Relaxed structures: I41md TaP(001) on Pn-3m Ag2O(100)

2 cells of TaP(001) on 1 of Ag2O(100), with [110] along [010]; the film is strained by +0.8% and +0.8% in the plane and −0.5% along its normal. The learned potential PET-MAD placed the film on the substrate, for up to three pairs of terminations. DFT then relaxed up to 6 Å on each side of the interface, with the rest of the substrate held and the rest of the film rigid, and the same atoms of each slab alone.

The interface (20 Ag, 10 O, 10 P and 10 Ta atoms), relaxed in r2SCAN+rVV10:
50
Lattice="4.7286 0 0 0 4.7286 0 0 0 50.4" pbc="T T F"
Ag 3.579 1.167 7.492
O 2.055 2.689 7.719
Ag 1.121 1.397 8.99
Ag 3.346 3.624 8.991
O 0.004 0.011 10.079
Ag 3.56 1.176 11.31
Ag 1.177 3.559 11.294
O 2.364 2.364 12.489
Ag 1.182 1.182 13.671
Ag 3.546 3.546 13.671
O 0 0 14.853
Ag 3.546 1.182 16.035
Ag 1.182 3.546 16.035
O 2.364 2.364 17.218
Ag 1.182 1.182 18.4
Ag 3.546 3.546 18.4
O 0 0 19.582
Ag 3.546 1.182 20.764
Ag 1.182 3.546 20.764
O 2.364 2.364 21.946
Ag 1.182 1.182 23.128
Ag 3.546 3.546 23.128
O 0 0 24.31
Ag 1.242 3.498 25.407
Ag 3.539 1.148 25.53
O 2.351 2.334 26.686
Ag 0.992 0.83 27.615
Ag 3.959 3.579 27.558
Ag 1.55 3.248 28.857
O 3.165 1.598 29.422
Ta 2.021 0.587 30.73
Ta 4.187 2.748 30.723
P 4.356 0.415 31.689
P 1.855 2.916 31.71
Ta 0.746 1.661 33.576
Ta 3.11 4.025 33.576
P 3.11 1.661 34.497
P 0.745 4.026 34.51
Ta 4.293 0.479 36.384
Ta 1.929 2.843 36.384
P 1.93 0.478 37.315
P 4.294 2.842 37.315
Ta 3.116 1.657 39.186
Ta 0.752 4.021 39.186
P 0.752 1.658 40.14
P 3.117 4.022 40.14
Ta 1.933 0.472 42.078
Ta 4.298 2.837 42.078
P 4.296 0.472 42.973
P 1.931 2.836 42.973

The slab of Pn-3m Ag2O(100) alone (20 Ag and 10 O atoms), relaxed in r2SCAN+rVV10:
30
Lattice="4.7286 0 0 0 4.7286 0 0 0 35.84" pbc="T T F"
Ag 3.579 1.167 7.009
O 2.055 2.689 7.236
Ag 1.121 1.397 8.507
Ag 3.346 3.624 8.508
O 0.004 0.011 9.596
Ag 3.56 1.176 10.827
Ag 1.177 3.559 10.811
O 2.364 2.364 12.006
Ag 1.182 1.182 13.188
Ag 3.546 3.546 13.188
O 0 0 14.37
Ag 3.546 1.182 15.552
Ag 1.182 3.546 15.552
O 2.364 2.364 16.734
Ag 1.182 1.182 17.916
Ag 3.546 3.546 17.916
O 0 0 19.099
Ag 3.546 1.182 20.281
Ag 1.182 3.546 20.281
O 2.364 2.364 21.463
Ag 1.182 1.182 22.645
Ag 3.546 3.546 22.645
O 0 0 23.827
Ag 3.588 1.243 25.012
Ag 1.247 3.585 24.989
O 2.456 2.464 26.219
Ag 1.066 1.361 27.311
Ag 3.577 3.843 27.303
O 4.516 0.4 28.582
Ag 1.322 3.633 28.83

The strained slab of I41md TaP(001) alone (10 P and 10 Ta atoms), relaxed in r2SCAN+rVV10:
20
Lattice="4.7286 0 0 0 4.7286 0 0 0 25.6" pbc="T T F"
Ta 1.952 0.456 6.678
Ta 4.318 2.823 6.678
P 4.316 0.458 7.483
P 1.953 2.821 7.483
Ta 0.771 1.64 9.379
Ta 3.135 4.004 9.379
P 3.135 1.64 10.318
P 0.771 4.004 10.318
Ta 4.317 0.458 12.195
Ta 1.953 2.822 12.195
P 1.954 0.457 13.127
P 4.318 2.821 13.127
Ta 3.14 1.636 14.997
Ta 0.776 4 14.997
P 0.776 1.637 15.951
P 3.14 4.001 15.951
Ta 1.957 0.451 17.889
Ta 4.322 2.816 17.889
P 4.32 0.451 18.784
P 1.955 2.816 18.784
